Relaxed structures: amorphous Ge35Te44Se21

A learned potential made each cell by melting and quenching, and DFT then relaxed it at 0 K.

A cell of the glass, with its volume free (35 Ge, 21 Se and 44 Te atoms), relaxed in r2SCAN+rVV10:
100
Lattice="14.7883 0 0 0 14.7883 0 0 0 14.7883" pbc="T T T"
Te 13.252 9.381 0.177
Te 2.649 1.792 0.267
Te 2.282 9.076 0.726
Se 11.572 2.496 0.809
Ge 10.622 9.387 0.844
Te 5.867 10.636 0.785
Ge 13.51 3.829 1.119
Te 8.853 4.633 1.083
Te 6.585 1.471 1.27
Se 12.803 6.126 1.317
Te 8.954 14.745 1.279
Se 9.94 11.615 1.476
Te 4.539 4.307 1.67
Ge 6.813 5.315 2.547
Ge 10.719 5.867 2.525
Ge 13.822 13.914 2.515
Se 6.529 7.637 2.783
Se 10.357 8.219 2.919
Se 1.32 14.334 2.981
Te 0.369 3.427 3.066
Te 13.179 11.461 3.117
Ge 1.9 6.167 3.215
Te 2.982 8.936 3.375
Te 12.107 0.752 3.607
Te 4.819 12.793 3.664
Ge 6.402 1.977 3.875
Se 4.026 1.89 4.285
Se 7.906 10.491 4.481
Se 7.078 4.165 4.618
Te 11.19 4.511 4.649
Te 14.461 7.138 4.555
Ge 7.02 8.329 5.012
Ge 13.817 4.588 5.238
Ge 3.943 14.559 5.333
Se 7.6 0.613 5.439
Ge 1.518 14.133 5.393
Te 3.651 5.788 5.52
Ge 5.951 11.356 5.492
Ge 13.377 12.112 5.634
Ge 12.823 14.563 5.881
Te 1.079 11.717 6.231
Te 4.815 9.141 6.316
Ge 1.65 7.437 6.471
Te 8.466 6.892 6.559
Te 0.121 1.055 6.762
Te 11.571 10.746 6.895
Ge 5.837 14.698 6.907
Se 10.897 0.024 7.244
Te 3.808 3.646 7.468
Ge 6.696 3.439 7.627
Se 6.47 12.496 7.553
Se 12.125 6.835 8.025
Se 0.973 5.653 8.125
Ge 6.251 7.019 8.146
Se 9.779 3.484 8.205
Se 0.379 9.313 8.386
Ge 11.241 12.799 8.453
Te 5.763 1.298 9.074
Ge 14.255 7.188 9.089
Ge 11.385 4.902 9.272
Te 2.963 12.983 9.59
Te 13.471 3.384 9.664
Se 6.715 4.92 9.665
Ge 9.35 1.66 9.881
Ge 4.846 10.95 9.881
Te 13.39 13.203 9.854
Ge 4.308 4.604 10.006
Se 3.522 6.895 10.048
Te 7.241 8.717 10.009
Ge 14.004 10.636 10.041
Te 9.142 12.454 9.964
Te 11.98 1.338 10.852
Te 9.809 5.981 11.059
Te 11.751 9.669 11.126
Ge 5.232 7.888 11.411
Se 0.837 0.583 11.593
Te 0.228 7.008 11.605
Se 6.392 11.935 11.657
Ge 1.992 13.327 11.891
Se 3.64 9.663 11.952
Te 10.41 13.524 12.226
Te 8.422 2.762 12.271
Te 3.546 3.255 12.3
Te 0.585 11.037 12.335
Te 6.63 0.651 12.661
Ge 12.886 7.933 12.742
Ge 11.527 3.147 13.145
Ge 12.773 11.539 13.168
Ge 4.821 11.324 13.297
Te 14.337 3.663 13.374
Te 11.15 6.095 13.48
Te 6.085 6.692 13.534
Te 9.084 9.109 13.522
Ge 8.261 13.708 13.758
Ge 0.475 1.234 13.867
Ge 3.974 5.252 14.035
Te 3.408 13.371 14.073
Ge 8.178 11.344 14.621
Te 13.59 14.113 14.694
Te 1.665 6.5 14.765

A cell of the glass, with its volume free (35 Ge, 21 Se and 44 Te atoms), relaxed in r2SCAN+rVV10:
100
Lattice="14.7617 0 0 0 14.7617 0 0 0 14.7617" pbc="T T T"
Te 13.555 6.423 0.271
Te 1.151 11.57 0.263
Ge 5.278 6.672 0.392
Te 14.75 0.906 0.524
Ge 10.601 3.544 0.461
Te 2.712 6.561 0.753
Se 8.543 11.34 0.933
Te 9.237 7.178 0.977
Ge 1.891 13.963 1.006
Ge 6.412 4.558 1.14
Se 6.213 8.654 1.299
Ge 10.189 9.626 1.281
Ge 11.409 5.677 1.498
Ge 10.448 14.545 1.629
Te 12.545 13.015 1.799
Se 4.739 3.106 2.079
Se 11.345 1.952 2.272
Te 0.889 3.623 2.837
Ge 5.502 11.358 2.998
Ge 2.265 5.856 3.245
Te 8.483 14.321 3.228
Te 7.917 5.149 3.267
Se 10.909 9.5 3.521
Te 4.858 14.156 3.555
Te 2.108 13.785 3.657
Te 0.001 7.23 3.786
Ge 12.204 11.506 3.87
Ge 9.367 2.067 4.037
Te 11.497 5.021 4.042
Se 3.59 10.177 4.021
Se 14.479 11.08 4.247
Ge 14.049 4.785 4.523
Te 6.837 7.761 4.881
Te 14.022 0.228 5.096
Te 6.594 3.62 5.218
Te 6.89 11.459 5.48
Te 3.033 6.439 5.728
Te 2.987 1.828 5.769
Ge 0.245 9.245 5.812
Ge 5.041 9.514 5.789
Te 10.75 12.477 5.802
Ge 5.559 5.847 6.076
Ge 5.186 13.402 6.093
Se 10.411 1.818 6.272
Ge 11.862 14.759 6.519
Ge 0.571 1.681 6.802
Te 12.488 8.802 6.79
Te 14.31 4.097 7.035
Se 9.845 5.551 7.076
Te 6.848 0.323 7.194
Te 3.023 12.658 7.319
Se 8.507 9.182 7.871
Ge 3.921 10.239 7.941
Te 3.682 3.342 7.97
Ge 12.168 11.254 8.159
Se 14.573 11.852 8.279
Ge 8.41 6.883 8.448
Te 1.973 8.622 8.569
Te 5.947 6.061 8.671
Te 13.452 7.019 8.931
Se 11.907 14.658 8.906
Ge 5.483 1.73 8.966
Ge 11.201 5.544 9.048
Te 1.007 0.94 9.295
Ge 14.047 13.772 9.531
Se 9.401 12.38 9.562
Te 7.492 3.207 9.757
Ge 9.3 10.076 9.928
Se 11.632 3.429 10.004
Te 5.533 10.325 9.983
Ge 7.071 13.295 9.987
Se 9.522 6.425 10.509
Te 11.826 9.649 10.639
Te 4.454 0.225 10.781
Te 0.215 4.815 10.806
Te 8.492 0.896 10.964
Se 2.388 12.336 11.121
Ge 2.282 8.74 11.189
Te 2.557 6.205 11.925
Se 13.614 13.393 11.897
Ge 12.629 4.37 11.994
Ge 3.84 10.571 12.051
Te 8.441 9.091 12.317
Te 14.723 9.262 12.289
Ge 0.563 11.822 12.482
Te 5.455 7.235 12.619
Se 7.025 12.712 12.589
Ge 6.353 0.633 12.703
Ge 10.571 10.641 12.723
Te 5.192 3.448 12.814
Te 11.765 6.629 12.925
Se 12.158 2.627 13.572
Ge 9.167 12.504 13.632
Ge 6.013 9.759 13.805
Te 1.527 2.759 13.903
Se 10.047 14.68 14.045
Te 8.091 3.426 14.222
Se 11.962 9.845 14.49
Ge 3.933 2.291 14.724
Te 4.271 14.434 14.719

A cell of the glass, with its volume free (35 Ge, 21 Se and 44 Te atoms), relaxed in r2SCAN+rVV10:
100
Lattice="14.6745 0 0 0 14.6745 0 0 0 14.6745" pbc="T T T"
Ge 13.765 13.052 0.035
Ge 7.286 2.941 0.114
Te 9.101 4.908 0.159
Te 6.502 13.229 0.181
Te 2.951 10.088 0.323
Ge 8.856 14.587 0.625
Te 4.183 0.876 0.831
Te 8.172 9.222 0.861
Ge 11.015 3.081 0.993
Te 13.731 0.804 1.068
Te 12.174 7.75 1.243
Se 10.18 12.73 1.345
Se 2.486 2.763 1.534
Ge 4.232 4.352 1.659
Te 13.591 11.256 1.885
Ge 7.365 6.05 2.064
Ge 7.431 11.432 2.128
Ge 1.5 10.965 2.329
Te 3.287 6.722 2.546
Ge 9.955 8.36 2.535
Te 9.383 1.586 2.766
Te 6.401 3.547 2.93
Se 5.16 10.781 2.861
Te 2.245 13.428 2.866
Ge 11.212 14.167 3.135
Te 14.462 3.725 3.158
Te 11.871 4.836 3.365
Se 9.125 6.422 3.768
Ge 1.12 5.87 3.856
Se 14.376 7.747 3.91
Se 10.651 9.934 4.208
Ge 8.678 11.291 4.324
Se 5.756 14.221 4.53
Ge 5.316 6.474 4.61
Te 1.6 9.533 4.593
Ge 5.393 11.862 4.932
Ge 10.701 3.038 5.127
Se 12.578 1.417 5.163
Ge 1.572 13.367 5.34
Se 4.315 4.348 5.417
Te 13.781 12.543 5.476
Te 9.722 13.406 5.497
Te 1.961 1.177 5.913
Se 7.131 10.589 5.996
Te 2.042 5.006 6.33
Se 4.676 8.059 6.332
Ge 7.369 14.497 6.269
Te 13.106 5.947 6.375
Te 3.208 11.497 6.384
Te 7.976 2.318 6.852
Te 9.397 8.153 7.119
Te 8.144 5.742 7.34
Se 11.445 10.753 7.41
Ge 12.803 1.676 7.494
Te 11.534 4.064 7.723
Ge 3.005 7.119 7.733
Ge 12.894 12.511 7.922
Se 1.093 8.537 7.996
Se 6.659 13.385 8.224
Te 0.611 1.325 8.296
Ge 14.102 6.905 8.635
Ge 4.205 13.862 8.563
Te 11.362 14.522 8.756
Te 4.099 1.883 9.189
Ge 6.64 2.2 9.176
Se 6.089 9.845 9.152
Ge 8.367 9.088 9.312
Te 0.143 11.999 9.612
Se 3.907 6.441 9.764
Te 12.299 8.323 9.78
Te 0.288 4.811 9.921
Ge 8.564 5.379 9.904
Te 9.817 11.175 9.878
Se 6.509 4.253 10.408
Te 7.972 0.528 10.782
Te 10.424 3.821 10.916
Se 8.475 7.452 11.078
Ge 2.782 8.22 11.169
Te 13.27 1.276 11.302
Te 4.359 12.9 11.263
Ge 5.995 10.68 11.375
Ge 13.953 13.388 11.612
Te 2.092 2.019 11.959
Ge 13.269 7.971 12.12
Ge 14.658 5.914 12.226
Te 8.326 11.168 12.331
Ge 8.495 2.666 12.382
Ge 5.998 14.659 12.499
Te 4.989 8.736 12.768
Se 0.029 9.677 12.784
Te 11.958 12.385 12.944
Ge 4.432 1.955 13.109
Se 2.142 6.597 13.111
Se 1 13.18 13.271
Te 11.031 7.686 13.411
Te 10.388 1.104 13.528
Ge 14.585 2.049 13.503
Te 5.226 4.515 13.834
Te 13.485 4.379 13.975
Ge 0.896 8.34 14.657

A cell of the glass, with its volume free (35 Ge, 21 Se and 44 Te atoms), relaxed in r2SCAN+rVV10:
100
Lattice="14.8438 0 0 0 14.8438 0 0 0 14.8438" pbc="T T T"
Se 3.867 4.61 0.017
Te 7.919 4.223 0.632
Se 1.93 1.222 0.681
Te 1.437 10.34 0.778
Ge 9.671 12.446 0.884
Te 4.02 9.412 1.039
Te 7.11 13.105 1.067
Te 11.77 7.138 1.231
Ge 7.643 1.112 1.282
Te 0.141 6.493 1.353
Ge 5.562 4.199 1.716
Te 9.13 8.13 1.734
Te 11.175 14.346 1.896
Ge 9.865 10.532 2.409
Te 5.08 1.623 2.491
Ge 2.678 6.581 2.614
Se 12.218 10.538 2.752
Te 12.914 3.191 3.171
Te 5.789 6.415 3.177
Ge 14.676 8.553 3.173
Te 3.492 12.481 3.194
Ge 12.083 5.645 3.355
Ge 3.747 9.906 3.584
Se 14.546 13.225 3.608
Te 8.793 0.802 3.744
Ge 12.223 12.706 3.715
Se 8.469 11.394 4.125
Te 2.292 4.475 4.335
Te 9.757 5.067 4.447
Se 2.072 8.376 4.449
Ge 6.527 1.519 4.717
Te 5.811 9.203 5.006
Te 13.671 6.729 5.103
Ge 8.884 7.572 5.065
Ge 4.547 5.297 5.216
Ge 3.53 13.408 5.596
Se 2.07 0.441 5.765
Ge 12.072 3.666 5.751
Ge 0.02 14.024 5.814
Te 11.17 8.658 5.972
Ge 9.855 10.932 6.042
Se 11.507 12.74 5.971
Te 6.329 3.656 6.21
Se 11.081 1.423 6.307
Te 5.856 14.348 6.377
Ge 13.211 0.683 6.937
Se 14.569 2.619 6.93
Te 4.722 7.318 7.007
Te 3.101 11.511 7.299
Se 14.075 10.461 7.517
Ge 0.654 12.341 7.52
Te 7.703 6.519 7.669
Te 8.346 11.713 8.059
Ge 4.696 1.407 8.234
Te 2.4 3.61 8.3
Ge 13.099 4.054 8.343
Te 0.409 5.666 8.495
Se 10.067 5.658 8.767
Ge 13.143 0.052 9.306
Te 7.122 2.015 9.395
Te 12.896 7.661 9.35
Te 4.207 5.341 9.471
Se 5.591 9.576 9.487
Ge 7.597 8.331 9.604
Se 2.202 8.854 9.617
Ge 14.748 9.473 9.579
Te 9.61 9.987 9.76
Te 0.541 13.598 9.847
Se 4.044 14.611 10.032
Te 11.111 13.54 10.173
Te 13.038 2.234 10.702
Ge 6.043 0.362 11.016
Ge 10.184 1.705 10.997
Ge 9.363 5.812 11.004
Ge 2.306 6.677 10.955
Se 7.213 6.74 11.378
Te 14.183 11.193 11.493
Se 7.548 13.452 11.59
Ge 4.958 9.444 11.814
Te 2.98 11.117 11.775
Ge 12.844 7.106 11.91
Se 1.787 2.505 12.169
Se 9.392 3.856 12.353
Se 10.548 7.318 12.425
Te 14.609 5.26 12.528
Se 4.174 7.375 12.564
Ge 11.682 13.869 12.739
Ge 6.86 4.079 13.007
Te 7.003 9.956 13.329
Te 13.476 9.154 13.425
Ge 6.401 12.468 13.431
Te 5.739 1.425 13.496
Te 10.544 11.634 13.458
Te 14.22 14.037 13.549
Te 10.299 0.985 13.63
Te 3.887 12.986 13.665
Ge 0.218 1.676 13.849
Ge 3.305 2.427 14.002
Ge 1.085 8.087 14.12
Te 13.327 3.559 14.415

A cell of the glass, with its volume free (35 Ge, 21 Se and 44 Te atoms), relaxed in r2SCAN+rVV10:
100
Lattice="14.7744 0 0 0 14.7744 0 0 0 14.7744" pbc="T T T"
Te 6.89 10.514 0.066
Ge 10.418 2.143 0.469
Ge 14.299 1.222 0.607
Te 9.567 5.915 0.766
Te 5.05 0.024 0.924
Te 0.368 3.683 1.04
Ge 2.37 7.32 0.973
Ge 8.324 8.516 1.151
Ge 14.036 9.26 1.185
Se 1.031 14.358 1.349
Te 4.371 4.036 1.561
Te 12.059 0.584 1.786
Te 8.405 2.98 1.983
Te 1.923 9.84 2.004
Te 9.026 13.67 1.974
Te 5.633 7.527 2.657
Ge 6.562 13.564 2.655
Te 5.835 11.025 2.794
Te 12.805 7.256 2.864
Te 13.056 11.572 3.148
Te 9.229 10.122 3.238
Ge 2.513 3.837 3.525
Te 1.515 6.473 3.571
Ge 6.729 5.3 3.832
Ge 11.732 9.375 3.787
Ge 0.574 10.69 4.106
Se 2.177 12.472 4.149
Ge 9.644 2.591 4.303
Te 14.55 1.412 4.401
Se 11.547 3.953 4.419
Ge 3.886 7.136 4.543
Se 6.03 14.565 4.769
Se 10.155 0.3 4.9
Te 4.553 4.753 5.445
Ge 5.012 11.221 5.544
Ge 8.769 8.95 5.574
Te 2.129 1.318 5.82
Ge 7.985 0.495 5.93
Te 7.987 6.51 5.943
Ge 12.916 2.727 5.996
Se 7.938 2.893 5.984
Te 14.709 9.164 6.188
Te 11.335 8.86 6.314
Te 3.707 9.006 6.348
Ge 1.966 13.521 6.261
Te 7.401 10.815 6.903
Se 14.426 13.295 6.855
Te 14.138 4.718 7.107
Te 3.962 12.606 7.64
Te 11.431 1.352 7.675
Ge 14.178 11.159 7.812
Te 10.546 5.436 7.941
Se 8.183 14.126 8.006
Se 5.265 1.903 8.175
Ge 6.329 8.631 8.315
Te 11.612 11.204 8.392
Te 2.563 4.265 8.937
Ge 7.088 0.981 9.333
Ge 12.618 4.513 9.258
Se 8.779 8.593 9.293
Te 1.163 0.185 9.673
Te 6.165 5.688 9.72
Ge 8.796 6.229 9.67
Se 12.549 2.221 9.824
Te 1.193 11.044 9.761
Se 8.666 2.602 10.095
Ge 4.678 3.197 10.194
Te 0.335 8.397 10.458
Te 5.418 10.056 10.488
Te 12.154 13.091 10.466
Se 8.67 11.771 10.993
Ge 1.293 4.197 11.178
Te 13.797 5.552 11.384
Ge 0.032 13.071 11.445
Se 6.541 14.771 11.43
Ge 7.918 9.479 11.605
Ge 0.992 1.787 11.651
Ge 4.202 7.839 11.658
Se 9.334 5.743 11.921
Te 11.222 8.854 11.98
Ge 10.766 11.447 12.037
Ge 7.955 1.763 12.197
Ge 6.963 5.563 12.262
Se 2.78 5.133 12.82
Te 13.564 1.099 12.895
Ge 0.811 9.038 12.958
Te 3.111 1.302 13.088
Se 9.781 0.742 13.371
Se 3.124 9.36 13.386
Se 5.899 7.261 13.459
Te 6.545 3.386 13.645
Te 14.303 11.132 13.729
Ge 1.656 13.608 13.851
Ge 8.408 12.99 14.194
Se 10.716 12.053 14.301
Te 11.634 4.245 14.443
Te 4.075 12.537 14.423
Ge 2.641 3.446 14.546
Se 0.081 7.26 14.464
Te 10.966 8.331 14.761

A cell of the glass, with its volume free (35 Ge, 21 Se and 44 Te atoms), relaxed in r2SCAN+rVV10:
100
Lattice="14.7339 0 0 0 14.7339 0 0 0 14.7339" pbc="T T T"
Ge 8.843 7.741 0.051
Te 5.497 1.023 0.182
Te 2.011 7.148 0.159
Ge 0.487 11.511 0.307
Ge 6.742 3.284 0.797
Se 10.584 6.305 0.759
Te 0.883 14.093 0.768
Ge 9.292 11.402 0.951
Te 5.232 5.362 1.28
Ge 6.102 9.515 1.379
Te 6.868 11.999 1.682
Ge 8.759 0.548 2.046
Se 7.905 8.16 2.18
Ge 1.404 4.835 2.327
Te 13.974 6.446 2.338
Se 8.433 3.099 2.475
Te 0.202 10.148 2.519
Ge 12.323 13.289 2.495
Te 2.845 13.474 2.648
Te 11.324 0.929 2.752
Te 4.063 9.244 2.95
Te 0.131 2.613 3.138
Te 10.866 11.016 3.06
Te 4.15 2.134 3.64
Ge 4.685 4.669 3.746
Ge 0.957 12.188 3.93
Se 10.744 6.352 4.422
Se 13.774 13.548 4.386
Se 7.961 14.673 4.359
Te 2.558 5.969 4.62
Ge 13.103 5.994 4.688
Ge 7.454 2.424 4.804
Ge 5.271 10.358 4.97
Te 6.785 5.439 5.162
Te 5.201 12.991 5.232
Te 7.762 9.435 5.288
Ge 9.345 11.834 5.377
Se 10.01 2.816 5.462
Te 13.918 3.548 5.512
Ge 10.099 0.148 5.794
Te 14.246 7.985 5.936
Se 1.638 11.193 5.998
Ge 3.107 2.379 6.082
Te 1.548 0.299 6.564
Ge 1.797 4.513 6.836
Te 10.091 6.754 6.831
Se 11.031 10.701 6.825
Ge 3.091 12.954 6.766
Se 4.448 9.468 7.044
Ge 6.063 4.313 7.418
Te 5.218 1.821 7.493
Ge 9.901 4.188 7.457
Ge 6.712 9.615 7.726
Se 8.686 0.122 7.873
Te 12.799 0.378 8.001
Te 4.082 5.727 8.27
Se 7.494 11.819 8.31
Se 12.053 3.734 8.405
Te 13.524 8.095 8.672
Ge 9.68 10.976 8.756
Ge 13.215 12.529 8.802
Te 7.975 3.974 9.172
Ge 10.565 0.219 9.256
Te 0.888 9.79 9.285
Te 3.623 12.364 9.33
Te 6.955 8.002 9.707
Ge 2.002 0.095 9.986
Te 1.525 2.947 9.961
Te 9.631 8.688 10.033
Ge 4.136 3.71 10.272
Te 2.716 8.097 10.514
Te 10.955 12.556 10.455
Se 6.537 0.897 10.783
Ge 11.81 3.376 10.762
Te 0.027 13.148 11.047
Se 10.136 1.657 11.112
Ge 5.088 13.834 11.121
Te 0.089 5.51 11.363
Te 10.783 5.695 11.479
Ge 13.923 2.957 12.131
Se 4.029 5.49 12.054
Se 3.12 14.628 12.328
Te 13.685 7.975 12.429
Se 6.339 12.484 12.536
Te 13.469 0.194 12.826
Ge 4.024 2.2 12.816
Ge 1.476 8.619 12.795
Ge 7.452 14.705 12.95
Ge 2.01 5.172 13.232
Te 8.128 3.555 13.335
Te 6.998 6.702 13.262
Te 2.416 10.954 13.42
Te 5.51 9.019 13.633
Ge 10.507 4.643 13.819
Se 9.566 9.836 13.912
Se 13.148 10.932 13.972
Te 1.813 2.834 14.324
Se 10.006 13.278 14.401
Te 12.542 3.193 14.453
Ge 12.397 13.102 14.653
